Relaxed structures from a DFT study of these cases:
- methylsilane adsorbed on amorphous Si2N2O with 1.7 NH2, 3.4 OH and 3.4 NH per nm²
- the reaction O-H* + SiH3Me → O-SiH2Me* + H2 (SiH3Me = methylsilane) on amorphous Si2N2O with 1.7 NH2, 3.4 OH and 3.4 NH per nm²
- the reaction N-H* + SiH3Me → N-SiH2Me* + H2 (SiH3Me = methylsilane) on amorphous Si2N2O with 1.7 NH2, 3.4 OH and 3.4 NH per nm²

They can include metastable forms and reference structures, such as a clean host or a free molecule. Learned potentials proposed many of the starting structures, and made any amorphous part.

A slab (CH28N38O18Si36), relaxed in r2SCAN+rVV10 with the first 43 atoms held:
121
Lattice="10.922 0 0 0.0679 10.7905 0 0 0 30" pbc="T T F"
H 0.708 9.594 6
H 10.115 7.177 6.79
N 0.896 10.101 6.853
H 7.608 5.787 6.981
H 4.85 7.588 7.139
H 3.106 3.447 7.18
H 0.412 4.178 7.15
H 6.426 8.573 7.28
H 3.903 5.499 7.486
H 7.761 3.693 7.649
O 9.733 1.228 7.785
H 4.053 0.94 7.923
N 7.094 8.241 7.956
Si 10.594 10.637 7.956
N 2.712 3.195 8.079
Si 4.576 6.609 8.206
Si 7.427 6.565 8.23
Si 10.137 7.73 8.165
N 9.49 9.339 8.226
N 7.232 0.273 8.261
Si 1.631 9.395 8.302
H 3.095 9.39 8.338
N 7.762 3.068 8.437
Si 1.142 3.917 8.402
H 6.286 0.528 8.525
Si 8.35 1.5 8.583
N 0.922 7.84 8.628
Si 3.59 1.934 8.909
Si 7.85 9.495 8.861
N 6.018 6.035 9.082
N 8.939 6.819 9.06
N 0.775 10.541 9.269
N 3.588 7.161 9.469
O 0.424 2.97 9.571
N 1.164 5.246 9.554
Si 1.85 6.815 9.665
O 4.874 2.335 9.835
O 2.588 1.441 10.069
Si 8.107 3.356 10.133
N 8.503 1.684 10.305
N 9.365 4.446 10.44
Si 9.002 6.091 10.548
Si 0.161 4.258 10.594
Si 1.457 0.44 10.609
N 7.654 9.659 10.612
Si 6.163 5.467 10.729
N 6.687 3.829 10.953
Si 3.832 7.174 11.188
Si 7.767 0.538 11.258
Si 5.567 2.568 11.288
O 10.336 6.612 11.288
N 2.101 7.257 11.347
O 2.448 10.035 11.272
N 7.524 6.312 11.389
O 4.797 5.891 11.498
N 0.428 1.038 11.888
N 6.267 1.111 11.972
O 4.389 8.368 12.146
Si 1.805 8.781 12.069
N 0.135 9.109 12.086
O 4.589 3.368 12.285
N 0.416 4.019 12.321
Si 7.96 9.209 12.32
N 8.796 10.728 12.54
Si 10.426 7.637 12.554
Si 10.463 10.615 12.689
Si 0.828 2.419 12.865
Si 8.006 6.415 13.032
N 8.827 7.916 12.976
N 2.449 2.23 13.313
N 6.632 9.331 13.417
Si 5.921 0.178 13.451
Si 3.674 3.377 13.589
Si 10.739 5.068 13.715
N 0.366 6.734 13.701
N 2.308 8.674 13.721
Si 3.982 8.975 13.66
N 4.308 10.681 13.745
N 8.979 5.157 13.759
O 3.175 4.823 14.099
O 10.903 2.15 14.262
N 6.87 6.457 14.286
O 10.712 10.48 14.325
Si 3.246 1.13 14.398
O 6.588 0.995 14.713
Si 6.436 8.094 14.698
O 6.75 3.72 14.788
Si 1.375 7.663 14.775
N 4.364 2.423 14.864
Si 7.683 5.044 14.972
N 4.77 8.214 14.96
N 0.613 4.564 15.149
Si 0.341 0.89 15.237
Si 6.013 2.381 15.356
H 4.242 7.461 15.398
N 2.025 0.678 15.504
Si 2.247 5.004 15.462
H 10.842 9.142 15.453
H 0.305 3.71 15.586
N 2.349 6.673 15.785
O 0.49 8.484 15.881
O 7.34 8.466 15.995
H 2.296 10.758 16.199
H 3.347 3.368 16.431
N 8.11 5.138 16.603
H 9.614 0.789 16.733
O 10.558 0.99 16.685
O 2.829 4.141 16.709
H 2.214 6.911 16.761
H 8.209 10.708 16.812
H 8.806 5.803 16.903
N 6.317 2.322 17.035
H 8.152 4.28 17.134
Si 7.628 9.419 17.278
H 6.188 1.443 17.514
H 5.98 3.082 17.608
H 9.734 8.342 17.903
H 6.347 9.772 17.954
C 8.8 8.566 18.426
H 8.37 7.632 18.795
H 9.037 9.195 19.286

A slab (H24N38O18Si35), relaxed in r2SCAN+rVV10 with the first 43 atoms held:
115
Lattice="10.922 0 0 0.0679 10.7905 0 0 0 30" pbc="T T F"
H 0.708 9.594 6
H 10.115 7.177 6.79
N 0.896 10.101 6.853
H 7.608 5.787 6.981
H 4.85 7.588 7.139
H 3.106 3.447 7.18
H 0.412 4.178 7.15
H 6.426 8.573 7.28
H 3.903 5.499 7.486
H 7.761 3.693 7.649
O 9.733 1.228 7.785
H 4.053 0.94 7.923
N 7.094 8.241 7.956
Si 10.594 10.637 7.956
N 2.712 3.195 8.079
Si 4.576 6.609 8.206
Si 7.427 6.565 8.23
Si 10.137 7.73 8.165
N 9.49 9.339 8.226
N 7.232 0.273 8.261
Si 1.631 9.395 8.302
H 3.095 9.39 8.338
N 7.762 3.068 8.436
Si 1.142 3.917 8.402
H 6.286 0.528 8.525
Si 8.35 1.5 8.583
N 0.922 7.84 8.628
Si 3.59 1.934 8.909
Si 7.85 9.495 8.861
N 6.018 6.035 9.082
N 8.939 6.819 9.06
N 0.775 10.541 9.269
N 3.588 7.161 9.469
O 0.424 2.97 9.571
N 1.164 5.246 9.554
Si 1.85 6.815 9.665
O 4.874 2.335 9.835
O 2.588 1.441 10.069
Si 8.107 3.356 10.133
N 8.503 1.684 10.304
N 9.365 4.446 10.44
Si 9.002 6.091 10.548
Si 0.161 4.258 10.594
Si 1.458 0.439 10.609
N 7.653 9.66 10.61
Si 6.164 5.467 10.729
N 6.687 3.829 10.953
Si 3.831 7.171 11.188
Si 7.767 0.538 11.257
Si 5.567 2.568 11.288
O 10.336 6.609 11.292
N 2.1 7.254 11.347
O 2.449 10.032 11.269
N 7.524 6.309 11.392
O 4.795 5.888 11.497
N 0.434 1.04 11.889
N 6.268 1.113 11.973
O 4.386 8.366 12.143
Si 1.804 8.779 12.067
N 0.134 9.108 12.077
O 4.592 3.364 12.291
N 0.419 4.021 12.322
Si 7.958 9.207 12.315
N 8.796 10.726 12.537
Si 10.424 7.639 12.555
Si 10.465 10.613 12.684
Si 0.832 2.422 12.867
Si 8.008 6.411 13.035
N 8.824 7.916 12.974
N 2.45 2.236 13.332
Si 5.913 0.172 13.442
N 6.624 9.329 13.401
Si 3.686 3.373 13.601
Si 10.742 5.073 13.719
N 0.362 6.742 13.707
N 2.306 8.676 13.719
Si 3.98 8.973 13.658
N 4.301 10.681 13.741
N 8.981 5.155 13.765
O 3.198 4.822 14.11
O 10.9 2.148 14.261
N 6.868 6.455 14.291
O 10.712 10.472 14.315
Si 3.245 1.127 14.407
O 6.589 0.962 14.723
Si 6.441 8.096 14.692
O 6.813 3.684 14.8
Si 1.375 7.67 14.781
N 4.382 2.411 14.869
Si 7.682 5.054 14.983
N 4.774 8.218 14.955
N 0.626 4.563 15.145
Si 0.334 0.881 15.227
Si 6.036 2.364 15.359
H 4.247 7.475 15.411
N 2.018 0.666 15.51
Si 2.258 5.011 15.465
H 10.782 9.083 15.53
H 0.34 3.693 15.562
N 2.358 6.679 15.783
O 0.517 8.484 15.909
O 7.392 8.468 15.977
H 7.414 9.402 16.201
H 2.278 10.707 16.167
H 3.377 3.392 16.455
N 8.042 5.238 16.624
H 9.554 1.046 16.653
O 10.514 0.997 16.662
O 2.826 4.146 16.717
H 2.204 6.91 16.759
H 8.458 6.111 16.917
N 6.367 2.305 17.033
H 8.419 4.46 17.146
H 6.292 3.172 17.548
H 5.998 1.545 17.585

A slab (CH28N38O18Si36), relaxed in r2SCAN+rVV10 with the first 43 atoms held:
121
Lattice="10.922 0 0 0.0679 10.7905 0 0 0 30" pbc="T T F"
H 0.708 9.594 6
H 10.115 7.177 6.79
N 0.896 10.101 6.853
H 7.608 5.787 6.981
H 4.85 7.588 7.139
H 3.106 3.447 7.18
H 0.412 4.178 7.15
H 6.426 8.573 7.28
H 3.903 5.499 7.486
H 7.761 3.693 7.649
O 9.733 1.228 7.785
H 4.053 0.94 7.923
N 7.094 8.241 7.956
Si 10.594 10.637 7.956
N 2.712 3.195 8.079
Si 4.576 6.609 8.206
Si 7.427 6.565 8.23
Si 10.137 7.73 8.165
N 9.49 9.339 8.226
N 7.232 0.273 8.261
Si 1.631 9.395 8.302
H 3.095 9.39 8.338
N 7.762 3.068 8.436
Si 1.142 3.917 8.402
H 6.286 0.528 8.525
Si 8.35 1.5 8.583
N 0.922 7.84 8.628
Si 3.59 1.934 8.909
Si 7.85 9.495 8.861
N 6.018 6.035 9.082
N 8.939 6.819 9.06
N 0.775 10.541 9.269
N 3.588 7.161 9.469
O 0.424 2.97 9.571
N 1.164 5.246 9.554
Si 1.85 6.815 9.665
O 4.874 2.335 9.835
O 2.588 1.441 10.069
Si 8.107 3.356 10.133
N 8.503 1.684 10.304
N 9.365 4.446 10.44
Si 9.002 6.091 10.548
Si 0.161 4.258 10.594
Si 1.458 0.44 10.608
N 7.652 9.66 10.612
Si 6.164 5.468 10.73
N 6.687 3.829 10.953
Si 3.832 7.175 11.188
Si 7.766 0.538 11.257
Si 5.566 2.568 11.288
O 10.335 6.607 11.293
N 2.101 7.255 11.347
O 2.449 10.034 11.269
N 7.524 6.31 11.391
O 4.797 5.892 11.499
N 0.431 1.042 11.885
N 6.266 1.112 11.972
O 4.385 8.371 12.144
Si 1.803 8.78 12.065
N 0.132 9.108 12.066
O 4.588 3.366 12.287
N 0.418 4.021 12.322
Si 7.956 9.21 12.322
N 8.796 10.729 12.539
Si 10.423 7.641 12.553
Si 10.465 10.613 12.677
Si 0.829 2.42 12.867
Si 8.009 6.415 13.033
N 8.825 7.918 12.975
N 2.448 2.235 13.331
Si 5.917 0.176 13.448
N 6.626 9.33 13.415
Si 3.681 3.376 13.596
Si 10.745 5.076 13.716
N 0.362 6.745 13.707
N 2.301 8.682 13.718
Si 3.975 8.979 13.657
N 4.303 10.685 13.747
N 8.984 5.158 13.762
O 3.194 4.825 14.107
O 10.9 2.144 14.262
N 6.871 6.459 14.292
O 10.728 10.465 14.303
Si 3.247 1.132 14.411
O 6.594 0.983 14.713
Si 6.43 8.094 14.705
O 6.83 3.688 14.798
Si 1.371 7.675 14.78
N 4.382 2.42 14.864
Si 7.69 5.062 14.981
N 4.763 8.218 14.954
N 0.624 4.565 15.145
Si 0.337 0.871 15.224
Si 6.033 2.378 15.352
H 4.231 7.479 15.411
N 2.02 0.681 15.521
H 0.353 3.678 15.537
Si 2.257 5.014 15.464
H 10.767 9.074 15.539
N 2.354 6.682 15.781
O 0.511 8.482 15.912
O 7.344 8.433 16.024
H 2.293 10.756 16.21
H 3.371 3.397 16.476
H 7.117 9.258 16.466
H 9.535 0.912 16.612
N 8.054 5.26 16.627
O 10.495 0.967 16.651
O 2.823 4.158 16.721
H 2.203 6.913 16.757
H 8.348 6.193 16.893
N 6.28 2.319 17.043
H 8.635 4.571 17.083
H 5.901 10.594 17.387
H 6.449 3.232 17.454
Si 5.723 1.094 18.126
H 4.282 1.252 18.477
H 7.788 0.862 19.471
C 6.738 1.073 19.681
H 6.683 2.041 20.186
H 6.369 0.318 20.377

A slab (CH28N38O18Si36), relaxed in r2SCAN+rVV10 with the first 43 atoms held:
121
Lattice="10.922 0 0 0.0679 10.7905 0 0 0 30" pbc="T T F"
H 0.708 9.594 6
H 10.115 7.177 6.79
N 0.896 10.101 6.853
H 7.608 5.787 6.981
H 4.85 7.588 7.139
H 3.106 3.447 7.18
H 0.412 4.178 7.15
H 6.426 8.573 7.28
H 3.903 5.499 7.486
H 7.761 3.693 7.649
O 9.733 1.228 7.785
H 4.053 0.94 7.923
N 7.094 8.241 7.956
Si 10.594 10.637 7.956
N 2.712 3.195 8.079
Si 4.576 6.609 8.206
Si 7.427 6.565 8.23
Si 10.137 7.73 8.165
N 9.49 9.339 8.226
N 7.232 0.273 8.261
Si 1.631 9.395 8.302
H 3.095 9.39 8.338
N 7.762 3.068 8.436
Si 1.142 3.917 8.402
H 6.286 0.528 8.525
Si 8.35 1.5 8.583
N 0.922 7.84 8.628
Si 3.59 1.934 8.909
Si 7.85 9.495 8.861
N 6.018 6.035 9.082
N 8.939 6.819 9.06
N 0.775 10.541 9.269
N 3.588 7.161 9.469
O 0.424 2.97 9.571
N 1.164 5.246 9.554
Si 1.85 6.815 9.665
O 4.874 2.335 9.835
O 2.588 1.441 10.069
Si 8.107 3.356 10.133
N 8.503 1.684 10.304
N 9.365 4.446 10.44
Si 9.002 6.091 10.548
Si 0.161 4.258 10.594
Si 1.457 0.44 10.609
N 7.652 9.661 10.611
Si 6.163 5.467 10.729
N 6.687 3.829 10.954
Si 3.832 7.174 11.189
Si 7.767 0.539 11.257
Si 5.566 2.569 11.287
O 10.336 6.607 11.292
N 2.101 7.255 11.347
O 2.449 10.034 11.27
N 7.524 6.31 11.389
O 4.797 5.891 11.498
N 0.431 1.04 11.888
N 6.267 1.114 11.973
O 4.385 8.369 12.146
Si 1.804 8.78 12.067
N 0.133 9.107 12.07
O 4.586 3.368 12.282
N 0.414 4.02 12.324
Si 7.957 9.21 12.319
N 8.796 10.728 12.539
Si 10.423 7.64 12.553
Si 10.465 10.611 12.681
Si 0.826 2.419 12.871
Si 8.006 6.415 13.031
N 8.824 7.917 12.973
N 2.447 2.235 13.328
Si 5.914 0.174 13.444
N 6.626 9.332 13.411
Si 3.677 3.379 13.59
Si 10.74 5.075 13.718
N 0.361 6.744 13.707
N 2.304 8.679 13.72
Si 3.977 8.978 13.66
N 4.302 10.686 13.743
N 8.979 5.158 13.763
O 3.188 4.827 14.102
O 10.902 2.14 14.27
N 6.86 6.457 14.281
O 10.722 10.462 14.308
Si 3.247 1.133 14.408
O 6.592 0.978 14.714
Si 6.437 8.096 14.7
O 6.809 3.696 14.788
Si 1.373 7.672 14.781
N 4.379 2.426 14.86
Si 7.678 5.065 14.977
N 4.771 8.224 14.959
N 0.62 4.564 15.146
Si 0.337 0.865 15.23
Si 6.029 2.379 15.341
H 4.242 7.485 15.419
N 2.023 0.678 15.516
H 0.345 3.68 15.542
Si 2.254 5.012 15.461
H 10.767 9.067 15.54
N 2.356 6.679 15.782
O 0.513 8.478 15.914
O 7.387 8.414 15.997
H 2.297 10.744 16.196
H 7.328 9.299 16.37
H 3.371 3.39 16.457
N 8.031 5.261 16.623
H 9.571 0.775 16.688
O 10.517 0.95 16.667
O 2.824 4.148 16.713
H 2.2 6.909 16.758
H 8.364 6.178 16.895
N 6.293 2.254 17.022
H 8.546 4.539 17.106
H 5.457 10.607 17.421
H 6.341 3.118 17.547
H 7.738 0.095 17.579
Si 6.432 0.773 17.886
C 6.327 1.072 19.715
H 5.365 1.516 19.979
H 7.118 1.749 20.046
H 6.433 0.138 20.269
